Relaxed structures from a DFT study of Si on C's site near the interface of SiO2 on the polar faces of 4H-SiC

They can include metastable forms and reference structures, such as a clean host or a free molecule. Learned potentials proposed many of the starting structures, and made any amorphous part.

A periodic cell (C90H8O63Si121, charge +2), relaxed in r2SCAN:
282
Lattice="11.0972 0 0 -0.4268 11.089 0 -0.8096 0.6209 25.9901" pbc="T T T"
C 4.063 4.637 0.468
C 4.934 1.658 0.579
C 6.175 6.849 0.633
C 3.17 7.619 0.566
C 10.851 0.108 0.734
C 7.962 1.04 0.708
C 1.885 2.382 0.733
C 7.036 3.889 0.743
C 0.966 5.297 0.696
C 0.153 8.277 0.726
C 8.27 9.024 0.669
C 5.304 9.818 0.723
C 2.314 10.561 0.697
C 10.012 3.047 0.763
C 9.181 6.058 0.781
Si 2.754 5.855 1.122
Si 3.627 2.905 1.188
Si 5.74 5.129 1.245
Si 4.893 8.069 1.23
Si 1.864 8.808 1.231
Si 7.029 10.32 1.228
Si 1.46 0.656 1.337
Si 6.592 2.178 1.302
Si 7.852 7.319 1.31
Si 9.974 9.496 1.333
Si 4.038 11.071 1.259
Si 0.602 3.575 1.355
Si 8.737 4.311 1.36
Si -0.232 6.584 1.397
Si 9.635 1.361 1.467
C 3.621 2.905 3.135
C 2.748 5.845 3.104
C 4.906 8.041 3.111
C 1.857 8.787 3.116
C 4.047 11.081 3.131
C 1.473 0.662 3.236
C 6.597 2.157 3.203
C 0.619 3.605 3.244
C 8.734 4.354 3.24
C 5.731 5.11 3.164
C 7.873 7.314 3.207
C 9.992 9.515 3.23
C 7.028 10.31 3.171
C 9.603 1.384 3.311
C -0.231 6.566 3.258
Si 3.596 9.315 3.544
Si 6.168 0.442 3.822
Si 3.189 1.185 3.813
Si 5.31 3.388 3.81
Si 2.338 4.126 3.796
Si 7.438 5.59 3.828
Si 4.449 6.34 3.778
Si 1.483 7.071 3.811
Si 6.587 8.568 3.793
Si 0.614 10.019 3.835
Si 0.213 1.89 3.899
Si 8.301 2.632 3.865
Si 10.441 4.837 3.868
Si 9.577 7.802 3.859
Si 8.723 10.75 3.873
C 6.224 0.476 5.736
C 3.181 1.212 5.74
C 5.321 3.374 5.727
C 2.339 4.128 5.72
C 7.446 5.589 5.734
C 4.458 6.306 5.711
C 1.435 7.014 5.729
C 6.615 8.56 5.718
Si 3.594 9.323 5.717
C 0.21 1.885 5.782
C 8.319 2.64 5.756
C 10.433 4.825 5.756
C 9.588 7.797 5.755
C 0.589 10.028 5.754
C 8.72 10.755 5.764
Si 1.49 0.661 6.406
Si 9.591 1.393 6.385
Si 6.634 2.17 6.382
Si 3.617 2.923 6.391
Si 0.641 3.615 6.38
Si 8.739 4.348 6.374
Si 5.759 5.072 6.371
Si 2.751 5.83 6.389
Si -0.248 6.527 6.376
Si 7.899 7.297 6.374
Si 9.981 9.524 6.404
Si 7.023 10.287 6.403
Si 4.563 0.179 6.51
Si 5.079 7.866 6.504
Si 1.672 8.68 6.507
C 7.862 7.33 8.249
C 1.483 0.668 8.293
C 9.58 1.391 8.259
C 6.588 2.136 8.269
C 3.617 2.893 8.293
C 0.645 3.626 8.26
C 8.731 4.358 8.252
C 5.729 5.111 8.255
C 2.756 5.843 8.284
C -0.22 6.576 8.255
C 4.904 8.046 8.334
C 10.006 9.533 8.29
C 7.014 10.283 8.291
C 1.869 8.782 8.354
C 4.05 11.065 8.364
Si 7.881 0.923 8.937
Si 1.912 2.402 8.942
Si 10.043 3.103 8.868
Si 7.005 3.855 8.867
Si 4.033 4.611 8.945
Si 1.048 5.339 8.933
Si 9.166 6.103 8.856
Si 8.295 9.047 8.93
Si 2.326 10.531 8.946
Si -0.663 11.266 8.925
Si 4.896 1.689 9.006
Si 6.193 6.804 8.957
Si 3.177 7.551 8.962
Si 0.163 8.287 8.965
Si 5.323 9.797 8.965
C 10.05 3.097 10.726
C 6.985 3.852 10.712
C 9.159 6.12 10.699
C 7.877 0.926 10.844
C 1.908 2.412 10.845
C 4.037 4.615 10.845
C 1.049 5.346 10.838
C 6.172 6.826 10.828
C 0.177 8.292 10.835
C 8.291 9.047 10.818
C 2.325 10.527 10.825
C -0.669 11.276 10.814
C 4.884 1.668 10.911
C 3.191 7.569 10.852
C 5.31 9.787 10.854
Si 8.733 4.355 11.139
Si 1.47 0.68 11.439
Si 5.769 5.089 11.436
Si -0.263 6.559 11.445
Si 7.887 7.303 11.436
Si 10.005 9.551 11.438
Si 9.586 1.429 11.485
Si 6.609 2.17 11.498
Si 3.595 2.91 11.543
Si 0.602 3.623 11.486
Si 2.76 5.847 11.495
Si 4.899 8.064 11.51
Si 1.889 8.804 11.458
Si 7.019 10.285 11.479
Si 4.018 11.005 11.517
C 8.737 4.34 12.86
C 1.475 0.681 13.289
C 5.814 5.081 13.305
C -0.289 6.534 13.337
C 7.901 7.274 13.321
C 1.873 8.8 13.323
C 10.012 9.564 13.298
C 6.621 2.18 13.42
C 0.563 3.629 13.43
C 2.78 5.862 13.391
C 4.918 8.058 13.438
C 7.02 10.284 13.357
C 4.016 10.983 13.425
C 9.584 1.456 13.455
C 3.579 2.926 13.492
Si 7.636 5.439 13.841
Si 8.355 2.881 13.926
Si 10.194 4.794 13.894
Si 1.418 7.078 13.939
Si 9.595 7.822 13.895
Si 0.615 10.053 13.924
Si 6.164 0.429 14.004
Si 3.16 1.151 13.997
Si 0.226 1.878 14.025
Si 5.344 3.414 14.008
Si 4.551 6.301 13.966
Si 6.66 8.532 14.007
Si 8.726 10.784 13.971
Si 2.24 4.2 14.082
Si 3.551 9.22 14.072
C 8.72 4.408 15.186
H 1.254 7.155 15.384
O 9.536 7.961 15.52
O 6.039 0.425 15.61
O 2.957 1.03 15.622
O 5.508 3.63 15.631
O 4.791 6.166 15.587
O 6.987 8.573 15.631
O 0.666 10.224 15.563
O 8.73 10.531 15.597
O 0.435 1.672 15.677
O 1.975 4.488 15.687
O 3.317 8.94 15.677
Si 8.483 9.023 16.179
Si 1.531 0.555 16.261
H 8.699 4.449 16.272
Si 5.177 4.917 16.567
H 10.416 1.789 17.132
Si 2.382 5.134 17.134
O 2.431 6.75 17.117
Si 3.073 8.244 17.147
Si 6.221 0.745 17.176
O 7.45 1.784 17.304
O 3.863 4.566 17.434
O 6.266 5.288 17.69
O 8.748 8.977 17.742
O 4.886 1.452 17.774
O 4.541 8.174 17.798
O 1.65 0.428 17.855
O 6.085 10.4 17.885
O 10.011 1.536 17.972
O 2.086 9.115 18.084
O 1.478 4.572 18.347
Si 8.597 2.164 18.384
O 8.713 3.786 18.506
O 8.943 6.489 18.702
Si 5.572 9.063 18.656
Si 8.38 7.988 18.968
Si 1.467 10.329 18.963
O 6.769 8.061 19.069
Si 4.553 2.216 19.172
O 2.989 2.598 19.288
Si 5.883 5.04 19.292
O 5.487 3.484 19.437
Si 8.703 5.082 19.484
O 0.042 10.016 19.641
Si 1.874 3.69 19.667
O 8.135 1.466 19.771
H 4.832 5.934 19.767
O 4.83 9.553 19.989
O 0.526 2.978 20.218
O 7.237 5.23 20.159
O 2.482 10.668 20.199
O 4.954 1.162 20.323
O 9.033 8.585 20.306
O 9.813 4.873 20.631
Si 4.038 10.761 20.685
Si 10.075 9.706 20.814
O 2.427 4.651 20.882
Si 8.657 1.18 21.265
Si -0.524 3.604 21.294
O 9.244 11.004 21.304
O 9.5 2.49 21.73
O 1.032 6.712 21.72
O -0.236 9.056 22.077
O 7.347 0.93 22.205
Si 1.631 5.264 22.156
O 4.507 10.653 22.237
O 0.394 4.237 22.502
Si 0.18 7.652 22.721
Si 5.619 11.523 23.045
O 9.952 6.811 23.181
O 2.507 5.556 23.494
O 5.233 1.587 23.807
O 1.131 7.918 24.017
O 4.078 3.715 24.149
O 8.82 4.464 24.082
O 3.948 8.182 24.224
O 6.694 8.248 24.227
O 2.617 1.59 24.315
O 9.774 2.041 24.3
O 5.087 5.981 24.262
O 2.393 10.116 24.287
O 8.708 10.378 24.308
O 6.155 10.662 24.299
O -0.006 11.236 24.288
Si 9.583 5.88 24.434
Si 3.672 5.19 24.551
Si 4.067 2.225 24.682
Si 5.338 7.506 24.75
Si 2.444 8.556 24.697
Si 7.314 9.674 24.794
Si 1.497 11.321 24.836
Si 9.633 11.628 24.847
Si 8.798 3.124 25.016
O 7.451 2.133 25.308
O -0.106 5.666 25.267
O 8.54 6.759 25.332
H 0.989 3.015 25.627
H 6.262 4.502 25.637
H -0.726 8.832 25.624
H 4.488 10.455 25.62

A periodic cell (C90H8O63Si121, charge +3, net moment 1 μB), relaxed in r2SCAN:
282
Lattice="11.0972 0 0 -0.4268 11.089 0 -0.8096 0.6209 25.9901" pbc="T T T"
C 4.06 4.637 0.466
C 4.933 1.657 0.576
C 6.183 6.845 0.631
C 3.173 7.62 0.561
C 10.854 0.106 0.729
C 7.965 1.038 0.7
C 1.886 2.382 0.729
C 7.033 3.884 0.738
C 0.958 5.286 0.679
C 0.159 8.276 0.721
C 8.276 9.024 0.665
C 5.306 9.817 0.718
C 2.316 10.562 0.692
C 10.011 3.041 0.756
C 9.191 6.044 0.759
Si 2.759 5.864 1.126
Si 3.627 2.906 1.189
Si 5.739 5.129 1.248
Si 4.896 8.072 1.229
Si 1.871 8.814 1.231
Si 7.028 10.321 1.227
Si 1.461 0.656 1.337
Si 6.588 2.175 1.302
Si 7.851 7.331 1.315
Si 9.975 9.501 1.335
Si 4.038 11.072 1.258
Si 0.596 3.566 1.358
Si 8.734 4.301 1.358
Si -0.228 6.601 1.407
Si 9.634 1.357 1.466
C 3.622 2.905 3.133
C 2.746 5.845 3.102
C 4.908 8.04 3.108
C 1.858 8.788 3.115
C 4.048 11.08 3.129
C 1.474 0.663 3.234
C 6.598 2.155 3.2
C 0.618 3.606 3.241
C 8.734 4.354 3.235
C 5.732 5.109 3.162
C 7.878 7.311 3.203
C 9.995 9.515 3.228
C 7.03 10.308 3.167
C 9.604 1.383 3.308
C -0.231 6.565 3.255
Si 3.6 9.315 3.543
Si 6.169 0.44 3.821
Si 3.191 1.185 3.813
Si 5.31 3.387 3.81
Si 2.339 4.125 3.795
Si 7.437 5.588 3.828
Si 4.451 6.34 3.777
Si 1.487 7.074 3.813
Si 6.587 8.568 3.792
Si 0.615 10.021 3.836
Si 0.213 1.889 3.899
Si 8.301 2.631 3.865
Si 10.44 4.835 3.868
Si 9.578 7.806 3.863
Si 8.723 10.75 3.873
C 6.224 0.474 5.734
C 3.18 1.213 5.739
C 5.321 3.373 5.726
C 2.338 4.13 5.719
C 7.446 5.589 5.732
C 4.458 6.305 5.708
C 1.435 7.015 5.727
C 6.619 8.558 5.715
Si 3.594 9.322 5.717
C 0.21 1.887 5.781
C 8.319 2.641 5.754
C 10.432 4.826 5.754
C 9.589 7.798 5.755
C 0.586 10.03 5.753
C 8.719 10.756 5.763
Si 1.489 0.662 6.404
Si 9.589 1.394 6.383
Si 6.632 2.169 6.379
Si 3.616 2.924 6.388
Si 0.64 3.616 6.378
Si 8.737 4.35 6.372
Si 5.757 5.073 6.367
Si 2.751 5.831 6.386
Si -0.248 6.529 6.375
Si 7.898 7.298 6.37
Si 9.98 9.526 6.402
Si 7.023 10.287 6.4
Si 4.561 0.181 6.507
Si 5.079 7.868 6.499
Si 1.671 8.684 6.504
C 7.863 7.33 8.247
C 1.482 0.668 8.293
C 9.579 1.391 8.259
C 6.588 2.135 8.268
C 3.617 2.894 8.292
C 0.644 3.626 8.261
C 8.731 4.358 8.252
C 5.729 5.111 8.253
C 2.757 5.843 8.283
C -0.22 6.576 8.255
C 4.905 8.046 8.332
C 10.005 9.533 8.289
C 7.014 10.282 8.289
C 1.868 8.782 8.353
C 4.049 11.064 8.363
Si 7.881 0.922 8.934
Si 1.912 2.402 8.94
Si 10.041 3.104 8.867
Si 7.003 3.855 8.863
Si 4.033 4.611 8.941
Si 1.05 5.341 8.93
Si 9.165 6.104 8.852
Si 8.294 9.047 8.926
Si 2.326 10.53 8.943
Si -0.663 11.266 8.923
Si 4.896 1.688 9.003
Si 6.192 6.804 8.952
Si 3.178 7.552 8.957
Si 0.164 8.287 8.963
Si 5.322 9.796 8.961
C 10.05 3.096 10.73
C 6.983 3.851 10.71
C 9.159 6.121 10.698
C 7.876 0.926 10.843
C 1.908 2.414 10.845
C 4.036 4.616 10.844
C 1.05 5.346 10.838
C 6.171 6.826 10.826
C 0.176 8.292 10.834
C 8.29 9.047 10.816
C 2.325 10.527 10.824
C -0.67 11.277 10.814
C 4.883 1.669 10.911
C 3.19 7.57 10.851
C 5.309 9.787 10.853
Si 8.725 4.361 11.137
Si 1.468 0.682 11.44
Si 5.766 5.092 11.434
Si -0.265 6.56 11.445
Si 7.883 7.305 11.434
Si 10.002 9.552 11.439
Si 9.584 1.43 11.488
Si 6.608 2.171 11.498
Si 3.595 2.913 11.545
Si 0.601 3.626 11.49
Si 2.758 5.849 11.496
Si 4.898 8.065 11.509
Si 1.887 8.805 11.458
Si 7.017 10.286 11.479
Si 4.017 11.006 11.517
C 8.747 4.33 12.86
C 1.477 0.68 13.289
C 5.82 5.076 13.303
C -0.287 6.531 13.338
C 7.905 7.268 13.32
C 1.874 8.798 13.323
C 10.014 9.561 13.299
C 6.623 2.177 13.421
C 0.567 3.627 13.431
C 2.784 5.861 13.392
C 4.921 8.055 13.436
C 7.021 10.28 13.357
C 4.018 10.98 13.426
C 9.586 1.452 13.456
C 3.582 2.926 13.494
Si 7.635 5.439 13.848
Si 8.353 2.882 13.935
Si 10.194 4.796 13.902
Si 1.417 7.079 13.946
Si 9.594 7.822 13.902
Si 0.613 10.054 13.93
Si 6.162 0.429 14.012
Si 3.16 1.152 14.004
Si 0.226 1.879 14.034
Si 5.345 3.415 14.017
Si 4.552 6.302 13.973
Si 6.659 8.532 14.013
Si 8.725 10.783 13.979
Si 2.239 4.202 14.092
Si 3.55 9.22 14.08
C 8.716 4.413 15.189
H 1.252 7.156 15.39
O 9.535 7.96 15.524
O 6.039 0.421 15.614
O 2.958 1.028 15.625
O 5.514 3.632 15.635
O 4.797 6.164 15.588
O 6.989 8.57 15.633
O 0.664 10.226 15.566
O 8.729 10.529 15.601
O 0.439 1.675 15.681
O 1.967 4.492 15.691
O 3.314 8.936 15.679
Si 8.482 9.021 16.189
Si 1.531 0.555 16.27
H 8.692 4.457 16.275
Si 5.178 4.917 16.577
Si 2.379 5.134 17.142
O 2.429 6.75 17.118
Si 6.223 0.744 17.183
H 10.431 1.816 17.157
Si 3.073 8.243 17.155
O 7.456 1.779 17.3
O 3.859 4.562 17.432
O 6.264 5.29 17.698
O 8.746 8.977 17.749
O 4.89 1.458 17.774
O 4.544 8.171 17.797
O 1.65 0.43 17.86
O 6.083 10.398 17.889
O 10.014 1.537 17.981
O 2.087 9.118 18.087
Si 8.597 2.166 18.386
O 1.476 4.569 18.353
O 8.711 3.789 18.501
O 8.942 6.491 18.703
Si 5.57 9.06 18.662
Si 8.378 7.987 18.976
Si 1.464 10.329 18.969
O 6.767 8.06 19.075
Si 4.554 2.215 19.176
O 2.989 2.594 19.29
Si 5.883 5.041 19.302
O 5.484 3.485 19.444
Si 8.703 5.082 19.483
O 0.036 10.014 19.637
Si 1.874 3.685 19.672
O 8.128 1.47 19.772
H 4.832 5.936 19.777
O 4.82 9.547 19.99
O 0.528 2.973 20.226
O 7.24 5.228 20.165
O 2.475 10.668 20.206
O 4.955 1.157 20.321
O 9.029 8.586 20.313
O 9.816 4.873 20.628
Si 4.034 10.758 20.686
Si 10.071 9.711 20.813
O 2.428 4.647 20.887
Si 8.654 1.183 21.264
Si -0.526 3.604 21.295
O 9.244 11.01 21.304
O 9.495 2.495 21.734
O 1.037 6.715 21.716
O -0.235 9.064 22.076
O 7.346 0.929 22.208
Si 1.629 5.265 22.154
O 4.502 10.652 22.238
O 0.387 4.244 22.506
Si 0.185 7.66 22.711
Si 5.617 11.519 23.041
O 9.953 6.815 23.169
O 2.501 5.558 23.498
O 5.238 1.58 23.816
O 1.131 7.922 24.014
O 4.079 3.715 24.147
O 8.816 4.463 24.079
O 3.954 8.183 24.222
O 6.709 8.234 24.233
O 2.615 1.593 24.313
O 9.774 2.037 24.297
O 5.089 5.978 24.261
O 2.401 10.118 24.287
O 8.711 10.373 24.304
O 6.152 10.648 24.293
O -0.004 11.23 24.284
Si 9.582 5.876 24.407
Si 3.671 5.189 24.544
Si 4.067 2.224 24.676
Si 5.342 7.503 24.743
Si 2.448 8.556 24.688
Si 7.317 9.671 24.785
Si 1.5 11.322 24.829
Si 9.636 11.623 24.839
Si 8.796 3.116 25.008
O 7.449 2.127 25.305
O -0.115 5.7 25.269
O 8.558 6.761 25.337
H 0.989 3.016 25.623
H 6.259 4.497 25.632
H -0.721 8.828 25.62
H 4.49 10.455 25.615

A periodic cell (C90H8O63Si121, charge +3, net moment 1 μB), relaxed in r2SCAN:
282
Lattice="11.0972 0 0 -0.4268 11.089 0 -0.8096 0.6209 25.9901" pbc="T T T"
C 4.062 4.636 0.465
C 4.932 1.656 0.578
C 6.179 6.844 0.629
C 3.171 7.618 0.561
C 10.851 0.106 0.73
C 7.963 1.037 0.701
C 1.884 2.382 0.73
C 7.034 3.884 0.741
C 0.963 5.292 0.686
C 0.154 8.275 0.723
C 8.271 9.022 0.666
C 5.303 9.816 0.719
C 2.312 10.561 0.691
C 10.011 3.043 0.759
C 9.185 6.051 0.772
Si 2.755 5.858 1.118
Si 3.626 2.906 1.185
Si 5.739 5.127 1.242
Si 4.895 8.066 1.222
Si 1.865 8.81 1.222
Si 7.027 10.319 1.222
Si 1.458 0.656 1.332
Si 6.588 2.174 1.3
Si 7.851 7.321 1.309
Si 9.971 9.498 1.33
Si 4.034 11.069 1.252
Si 0.598 3.572 1.353
Si 8.735 4.305 1.357
Si -0.231 6.589 1.399
Si 9.634 1.359 1.464
C 3.619 2.904 3.134
C 2.749 5.845 3.101
C 4.908 8.038 3.104
C 1.854 8.79 3.112
C 4.042 11.079 3.13
C 1.47 0.664 3.235
C 6.595 2.15 3.203
C 0.618 3.606 3.241
C 8.734 4.351 3.238
C 5.732 5.106 3.162
C 7.877 7.31 3.204
C 9.991 9.515 3.228
C 7.026 10.306 3.167
C 9.601 1.383 3.309
C -0.227 6.566 3.258
Si 3.599 9.305 3.527
Si 6.164 0.432 3.814
Si 3.185 1.185 3.808
Si 5.309 3.385 3.808
Si 2.337 4.127 3.792
Si 7.438 5.587 3.826
Si 4.453 6.336 3.773
Si 1.49 7.074 3.802
Si 6.59 8.563 3.789
Si 0.61 10.022 3.83
Si 0.209 1.892 3.897
Si 8.299 2.629 3.862
Si 10.442 4.837 3.865
Si 9.578 7.802 3.858
Si 8.719 10.75 3.87
C 6.192 0.441 5.735
C 3.167 1.213 5.74
C 5.316 3.37 5.727
C 2.335 4.138 5.72
C 7.448 5.588 5.732
C 4.465 6.303 5.708
C 1.468 7.047 5.725
C 6.63 8.553 5.716
Si 3.608 9.311 5.702
C 0.199 1.897 5.782
C 8.307 2.634 5.754
C 10.438 4.837 5.754
C 9.594 7.802 5.755
C 0.578 10.043 5.753
C 8.71 10.759 5.763
Si 1.47 0.678 6.409
Si 9.581 1.397 6.385
Si 6.617 2.166 6.383
Si 3.611 2.937 6.393
Si 0.637 3.625 6.38
Si 8.735 4.351 6.37
Si 5.759 5.074 6.367
Si 2.761 5.84 6.39
Si -0.245 6.544 6.375
Si 7.901 7.297 6.369
Si 9.965 9.531 6.404
Si 7.017 10.278 6.404
Si 4.527 0.212 6.531
Si 5.084 7.873 6.501
Si 1.636 8.722 6.52
C 8.733 4.357 8.25
C 7.867 7.329 8.247
C 1.478 0.674 8.295
C 9.576 1.393 8.26
C 6.583 2.13 8.268
C 3.615 2.894 8.294
C 0.644 3.631 8.261
C 5.731 5.109 8.253
C 2.759 5.846 8.284
C -0.213 6.581 8.254
C 4.91 8.043 8.338
C 1.877 8.793 8.35
C 10.005 9.537 8.289
C 7.012 10.281 8.291
C 4.042 11.059 8.364
Si 7.88 0.921 8.939
Si 1.908 2.408 8.945
Si 10.042 3.106 8.869
Si 7.005 3.856 8.863
Si 4.036 4.614 8.945
Si 1.052 5.343 8.934
Si 9.166 6.104 8.851
Si 8.293 9.045 8.93
Si -0.668 11.271 8.929
Si 4.894 1.695 9.01
Si 6.194 6.804 8.954
Si 3.185 7.552 8.961
Si 0.158 8.29 8.965
Si 5.325 9.791 8.966
Si 2.317 10.54 8.957
C 10.052 3.097 10.73
C 6.986 3.849 10.71
C 9.163 6.12 10.697
C 7.878 0.925 10.844
C 1.909 2.415 10.846
C 4.038 4.617 10.845
C 1.052 5.347 10.838
C 6.175 6.825 10.828
C 0.181 8.294 10.832
C 8.292 9.047 10.817
C 2.324 10.529 10.83
C -0.67 11.278 10.815
C 4.883 1.668 10.911
C 3.192 7.572 10.851
C 5.309 9.788 10.854
Si 8.731 4.358 11.137
Si 1.468 0.684 11.445
Si 5.77 5.09 11.436
Si -0.261 6.559 11.445
Si 7.887 7.303 11.436
Si 10.004 9.554 11.44
Si 9.585 1.431 11.491
Si 6.611 2.17 11.5
Si 3.595 2.913 11.547
Si 0.602 3.627 11.492
Si 2.761 5.849 11.498
Si 4.901 8.064 11.511
Si 1.891 8.806 11.463
Si 7.019 10.286 11.481
Si 4.019 11.006 11.522
C 8.743 4.335 12.86
C 1.477 0.681 13.291
C 5.819 5.078 13.303
C -0.285 6.534 13.337
C 7.906 7.27 13.32
C 1.876 8.799 13.325
C 10.016 9.562 13.298
C 6.623 2.178 13.421
C 0.566 3.628 13.431
C 2.784 5.862 13.391
C 4.922 8.056 13.437
C 7.022 10.282 13.358
C 4.019 10.981 13.427
C 9.587 1.454 13.457
C 3.582 2.926 13.493
Si 7.636 5.441 13.846
Si 8.354 2.881 13.932
Si 10.197 4.796 13.898
Si 1.419 7.079 13.945
Si 9.596 7.822 13.9
Si 0.616 10.054 13.931
Si 6.165 0.429 14.011
Si 3.161 1.152 14.004
Si 0.227 1.88 14.035
Si 5.346 3.415 14.015
Si 4.554 6.301 13.972
Si 6.662 8.532 14.012
Si 8.727 10.784 13.978
Si 2.241 4.202 14.09
Si 3.552 9.219 14.08
C 8.719 4.411 15.185
H 1.253 7.155 15.389
O 9.538 7.96 15.522
O 6.04 0.423 15.614
O 2.959 1.029 15.626
O 5.514 3.631 15.634
O 4.798 6.164 15.588
O 6.991 8.57 15.632
O 0.666 10.227 15.566
O 8.732 10.528 15.6
O 0.44 1.675 15.681
O 1.97 4.491 15.689
O 3.317 8.936 15.679
Si 8.485 9.021 16.188
Si 1.532 0.556 16.271
H 8.697 4.454 16.271
Si 5.179 4.916 16.576
Si 2.381 5.133 17.141
O 2.43 6.749 17.116
Si 6.225 0.742 17.183
H 10.431 1.813 17.159
Si 3.074 8.243 17.155
O 7.457 1.779 17.3
O 3.861 4.562 17.431
O 6.267 5.289 17.696
O 8.75 8.975 17.747
O 4.891 1.451 17.778
O 4.545 8.17 17.797
O 1.652 0.43 17.861
O 6.089 10.395 17.885
O 10.013 1.532 17.982
O 2.087 9.117 18.085
Si 8.598 2.164 18.387
O 1.477 4.568 18.35
O 8.715 3.787 18.499
O 8.946 6.488 18.701
Si 5.575 9.059 18.66
Si 8.382 7.984 18.974
Si 1.466 10.327 18.969
O 6.77 8.057 19.072
Si 4.556 2.213 19.177
O 2.992 2.595 19.289
Si 5.887 5.039 19.3
O 5.489 3.482 19.439
Si 8.706 5.08 19.482
O 0.039 10.013 19.639
Si 1.876 3.685 19.67
O 8.127 1.47 19.772
H 4.835 5.932 19.775
O 4.828 9.55 19.989
O 0.53 2.971 20.223
O 7.243 5.226 20.162
O 2.48 10.665 20.205
O 4.955 1.158 20.327
O 9.034 8.581 20.312
O 9.819 4.87 20.628
Si 4.038 10.757 20.686
Si 10.073 9.707 20.814
O 2.428 4.648 20.884
Si 8.656 1.18 21.264
Si -0.523 3.601 21.294
O 9.243 11.005 21.302
O 9.499 2.49 21.733
O 1.034 6.713 21.718
O -0.235 9.061 22.078
O 7.349 0.927 22.21
Si 1.629 5.264 22.153
O 4.506 10.648 22.239
O 0.391 4.239 22.504
Si 0.181 7.655 22.714
Si 5.618 11.518 23.041
O 9.951 6.813 23.175
O 2.505 5.557 23.495
O 5.235 1.58 23.812
O 1.128 7.918 24.016
O 4.08 3.713 24.15
O 8.815 4.465 24.081
O 3.951 8.18 24.222
O 6.702 8.239 24.227
O 2.614 1.591 24.313
O 9.772 2.038 24.299
O 5.09 5.976 24.261
O 2.398 10.116 24.286
O 8.709 10.373 24.305
O 6.152 10.655 24.3
O -0.007 11.232 24.284
Si 9.582 5.878 24.419
Si 3.672 5.189 24.543
Si 4.067 2.222 24.675
Si 5.341 7.502 24.741
Si 2.446 8.554 24.687
Si 7.315 9.67 24.786
Si 1.497 11.32 24.826
Si 9.633 11.624 24.838
Si 8.795 3.121 25.009
O 7.447 2.131 25.307
O -0.11 5.677 25.266
O 8.549 6.761 25.335
H 0.988 3.016 25.623
H 6.26 4.494 25.635
H -0.727 8.828 25.621
H 4.487 10.454 25.615
